Relaxed surfaces of ZrOsAs (Pnma)

Miller indices refer to the conventional cell with roughly a = 6.6 Å, b = 4.0 Å, c = 7.6 Å. A slab's termination, or an adsorbate's site, needn't be the most stable one. Unless it was free, the lattice is the bulk crystal's, which may come from another functional.

A (210) slab (12 As, 12 Os and 12 Zr atoms), relaxed in r2SCAN with the first 12 atoms held:
36
Lattice="7.4816 0 0 0 10.4394 0 0 0 21.6076" pbc="T T F"
As 0.916 3.494 10.051
As 2.825 8.713 10.051
Zr 1.367 0.707 10.27
Zr 2.374 5.926 10.27
Os 3.298 3.001 10.661
Os 0.443 8.221 10.661
Os 4.184 0.161 10.946
Os 7.038 5.381 10.946
Zr 6.114 2.456 11.338
Zr 5.108 7.675 11.338
As 4.657 4.888 11.557
As 6.566 10.108 11.557
As 0.908 0.287 7.374
As 2.833 5.506 7.374
Zr 2.324 2.749 7.842
Zr 1.416 7.969 7.842
Os 0.525 5.067 8.288
Os 3.216 10.287 8.288
Os 7.136 2.171 8.519
Os 4.087 7.39 8.519
As 4.686 1.771 8.801
Zr 5.191 4.54 8.84
As 6.536 6.991 8.801
Zr 6.032 9.76 8.84
As 2.796 1.391 12.806
Zr 1.45 3.842 12.767
As 0.945 6.611 12.806
Zr 2.291 9.062 12.767
Os 0.346 0.992 13.089
Os 3.395 6.211 13.089
Os 4.266 3.315 13.32
Os 6.957 8.535 13.32
Zr 5.157 0.413 13.765
Zr 6.065 5.633 13.765
As 6.574 2.876 14.234
As 4.649 8.095 14.234

A (210) slab (12 As, 12 Os and 12 Zr atoms), relaxed in r2SCAN with the first 18 atoms held:
36
Lattice="7.4816 0 0 0 10.4394 0 0 0 21.6076" pbc="T T F"
As 0.908 0.287 6.124
As 2.833 5.506 6.124
Zr 2.324 2.749 6.592
Zr 1.416 7.969 6.592
Os 0.525 5.067 7.038
Os 3.216 10.287 7.038
Os 7.136 2.171 7.269
Os 4.087 7.39 7.269
As 4.686 1.771 7.551
Zr 5.191 4.54 7.59
As 6.536 6.991 7.551
Zr 6.032 9.76 7.59
As 0.916 3.494 8.801
As 2.825 8.713 8.801
Zr 1.367 0.707 9.02
Zr 2.374 5.926 9.02
Os 3.298 3.001 9.411
Os 0.443 8.221 9.411
Os 4.148 0.256 9.761
Os 7.075 5.476 9.761
Zr 6.093 2.44 10.08
Zr 5.13 7.659 10.08
As 4.7 4.875 10.208
As 6.523 10.094 10.208
Zr 1.437 3.851 11.497
Zr 2.304 9.071 11.497
As 2.753 1.403 11.638
As 0.988 6.622 11.638
Os 0.316 0.946 11.798
Os 3.425 6.166 11.798
Os 4.256 3.347 12.034
Os 6.967 8.567 12.034
Zr 5.137 0.386 12.467
Zr 6.085 5.606 12.467
As 6.559 2.849 12.949
As 4.663 8.069 12.949

A (210) slab with H added as an adsorbate (12 As, 1 H, 12 Os and 12 Zr atoms), relaxed in r2SCAN with the first 18 atoms held:
37
Lattice="7.4816 0 0 0 10.4394 0 0 0 21.6076" pbc="T T F"
As 0.908 0.287 6.124
As 2.833 5.506 6.124
Zr 2.324 2.749 6.592
Zr 1.416 7.969 6.592
Os 0.525 5.067 7.038
Os 3.216 10.287 7.038
Os 7.136 2.171 7.269
Os 4.087 7.39 7.269
As 4.686 1.771 7.551
Zr 5.191 4.54 7.59
As 6.536 6.991 7.551
Zr 6.032 9.76 7.59
As 0.916 3.494 8.801
As 2.825 8.713 8.801
Zr 1.367 0.707 9.02
Zr 2.374 5.926 9.02
Os 3.298 3.001 9.411
Os 0.443 8.221 9.411
Os 4.173 0.251 9.756
Os 7.073 5.458 9.772
Zr 5.107 7.666 10.022
Zr 6.102 2.42 10.081
As 4.7 4.868 10.207
As 6.535 10.068 10.24
Zr 1.449 3.884 11.49
Zr 2.336 9.13 11.508
As 2.789 1.447 11.609
As 0.992 6.699 11.555
Os 0.337 1.03 11.777
Os 3.417 6.183 11.761
Os 4.271 3.382 12.05
Os 7.036 8.64 12.132
Zr 6.099 5.67 12.444
Zr 5.181 0.415 12.495
As 4.652 8.078 12.882
As 6.571 2.903 12.957
H 7.414 8.858 13.722

A (210) slab with H added as an adsorbate (12 As, 1 H, 12 Os and 12 Zr atoms), relaxed in r2SCAN with the first 18 atoms held:
37
Lattice="7.4816 0 0 0 10.4394 0 0 0 21.6076" pbc="T T F"
As 0.908 0.287 6.124
As 2.833 5.506 6.124
Zr 2.324 2.749 6.592
Zr 1.416 7.969 6.592
Os 0.525 5.067 7.038
Os 3.216 10.287 7.038
Os 7.136 2.171 7.269
Os 4.087 7.39 7.269
As 4.686 1.771 7.551
Zr 5.191 4.54 7.59
As 6.536 6.991 7.551
Zr 6.032 9.76 7.59
As 0.916 3.494 8.801
As 2.825 8.713 8.801
Zr 1.367 0.707 9.02
Zr 2.374 5.926 9.02
Os 3.298 3.001 9.411
Os 0.443 8.221 9.411
Os 4.145 0.231 9.747
Os 7.063 5.455 9.773
Zr 5.128 7.64 10.041
Zr 6.104 2.436 10.05
As 4.684 4.864 10.237
As 6.513 10.095 10.208
Zr 1.43 3.862 11.493
Zr 2.352 9.075 11.507
As 2.779 1.425 11.588
As 0.978 6.668 11.583
Os 0.346 0.964 11.774
Os 3.414 6.209 11.837
Os 6.997 8.62 12.038
Os 4.279 3.34 12.104
Zr 5.168 0.446 12.474
Zr 6.105 5.636 12.471
H 3.11 4.579 12.759
As 6.595 2.869 12.911
As 4.714 8.104 12.919

A (210) slab with H added as an adsorbate (12 As, 1 H, 12 Os and 12 Zr atoms), relaxed in r2SCAN with the first 18 atoms held:
37
Lattice="7.4816 0 0 0 10.4394 0 0 0 21.6076" pbc="T T F"
As 0.908 0.287 6.124
As 2.833 5.506 6.124
Zr 2.324 2.749 6.592
Zr 1.416 7.969 6.592
Os 0.525 5.067 7.038
Os 3.216 10.287 7.038
Os 7.136 2.171 7.269
Os 4.087 7.39 7.269
As 4.686 1.771 7.551
Zr 5.191 4.54 7.59
As 6.536 6.991 7.551
Zr 6.032 9.76 7.59
As 0.916 3.494 8.801
As 2.825 8.713 8.801
Zr 1.367 0.707 9.02
Zr 2.374 5.926 9.02
Os 3.298 3.001 9.411
Os 0.443 8.221 9.411
Os 4.149 0.23 9.745
Os 7.066 5.462 9.786
Zr 6.106 2.445 10.061
Zr 5.127 7.64 10.062
As 4.677 4.867 10.225
As 6.515 10.088 10.216
Zr 1.431 3.874 11.499
Zr 2.35 9.078 11.502
As 2.784 1.434 11.582
As 0.998 6.656 11.611
Os 0.344 0.967 11.764
Os 3.423 6.197 11.856
Os 6.984 8.586 12.038
Os 4.262 3.35 12.092
Zr 5.165 0.446 12.476
Zr 6.092 5.635 12.479
As 6.605 2.859 12.928
As 4.704 8.128 12.944
H 3.953 4.856 13.071

A (210) slab (12 As, 12 Os and 12 Zr atoms), relaxed in HSE06+D4 with the first 18 atoms held:
36
Lattice="7.4816 0 0 0 10.4394 0 0 0 21.6076" pbc="T T F"
As 0.908 0.287 6.124
As 2.833 5.506 6.124
Zr 2.324 2.749 6.592
Zr 1.416 7.969 6.592
Os 0.525 5.067 7.038
Os 3.216 10.287 7.038
Os 7.136 2.171 7.269
Os 4.087 7.39 7.269
As 4.686 1.771 7.551
Zr 5.191 4.54 7.59
As 6.536 6.991 7.551
Zr 6.032 9.76 7.59
As 0.916 3.494 8.801
As 2.825 8.713 8.801
Zr 1.367 0.707 9.02
Zr 2.374 5.926 9.02
Os 3.298 3.001 9.411
Os 0.443 8.221 9.411
Os 4.165 0.237 9.744
Os 7.057 5.457 9.744
Zr 6.088 2.433 10.011
Zr 5.134 7.652 10.011
As 4.69 4.865 10.184
As 6.532 10.085 10.184
As 2.762 1.474 11.518
Zr 1.44 3.909 11.463
As 0.979 6.694 11.518
Zr 2.301 9.129 11.463
Os 0.327 0.972 11.725
Os 3.414 6.192 11.725
Os 4.266 3.383 12.014
Os 6.956 8.603 12.014
Zr 5.129 0.419 12.385
Zr 6.093 5.638 12.385
As 6.581 2.877 12.821
As 4.642 8.096 12.821

A (210) slab with H added as an adsorbate (12 As, 1 H, 12 Os and 12 Zr atoms), relaxed in HSE06+D4 with the first 18 atoms held:
37
Lattice="7.4816 0 0 0 10.4394 0 0 0 21.6076" pbc="T T F"
As 0.908 0.287 6.124
As 2.833 5.506 6.124
Zr 2.324 2.749 6.592
Zr 1.416 7.969 6.592
Os 0.525 5.067 7.038
Os 3.216 10.287 7.038
Os 7.136 2.171 7.269
Os 4.087 7.39 7.269
As 4.686 1.771 7.551
Zr 5.191 4.54 7.59
As 6.536 6.991 7.551
Zr 6.032 9.76 7.59
As 0.916 3.494 8.801
As 2.825 8.713 8.801
Zr 1.367 0.707 9.02
Zr 2.374 5.926 9.02
Os 3.298 3.001 9.411
Os 0.443 8.221 9.411
Os 4.177 0.245 9.728
Os 7.075 5.443 9.772
Zr 6.097 2.41 10.03
Zr 5.107 7.652 9.961
As 4.695 4.854 10.185
As 6.529 10.059 10.208
As 2.803 1.464 11.533
Zr 1.476 3.9 11.454
As 0.993 6.738 11.469
Zr 2.346 9.149 11.479
Os 0.345 1.028 11.707
Os 3.407 6.187 11.7
Os 4.285 3.38 12.019
Os 7.017 8.641 12.078
Zr 5.192 0.423 12.431
Zr 6.106 5.678 12.374
As 6.598 2.907 12.849
As 4.65 8.075 12.774
H 7.375 8.912 13.664

A (210) slab with H added as an adsorbate (12 As, 1 H, 12 Os and 12 Zr atoms), relaxed in HSE06+D4 with the first 18 atoms held:
37
Lattice="7.4816 0 0 0 10.4394 0 0 0 21.6076" pbc="T T F"
As 0.908 0.287 6.124
As 2.833 5.506 6.124
Zr 2.324 2.749 6.592
Zr 1.416 7.969 6.592
Os 0.525 5.067 7.038
Os 3.216 10.287 7.038
Os 7.136 2.171 7.269
Os 4.087 7.39 7.269
As 4.686 1.771 7.551
Zr 5.191 4.54 7.59
As 6.536 6.991 7.551
Zr 6.032 9.76 7.59
As 0.916 3.494 8.801
As 2.825 8.713 8.801
Zr 1.367 0.707 9.02
Zr 2.374 5.926 9.02
Os 3.298 3.001 9.411
Os 0.443 8.221 9.411
Os 4.145 0.211 9.737
Os 7.071 5.437 9.761
Zr 6.102 2.422 9.983
Zr 5.125 7.626 9.975
As 4.686 4.857 10.203
As 6.513 10.077 10.191
As 2.785 1.469 11.507
Zr 1.43 3.891 11.461
As 0.971 6.724 11.48
Zr 2.334 9.122 11.485
Os 0.347 0.993 11.697
Os 3.39 6.218 11.768
Os 6.963 8.62 12.015
Os 4.278 3.368 12.06
Zr 5.168 0.462 12.412
Zr 6.091 5.664 12.401
H 3.106 4.591 12.721
As 6.591 2.887 12.793
As 4.678 8.111 12.805
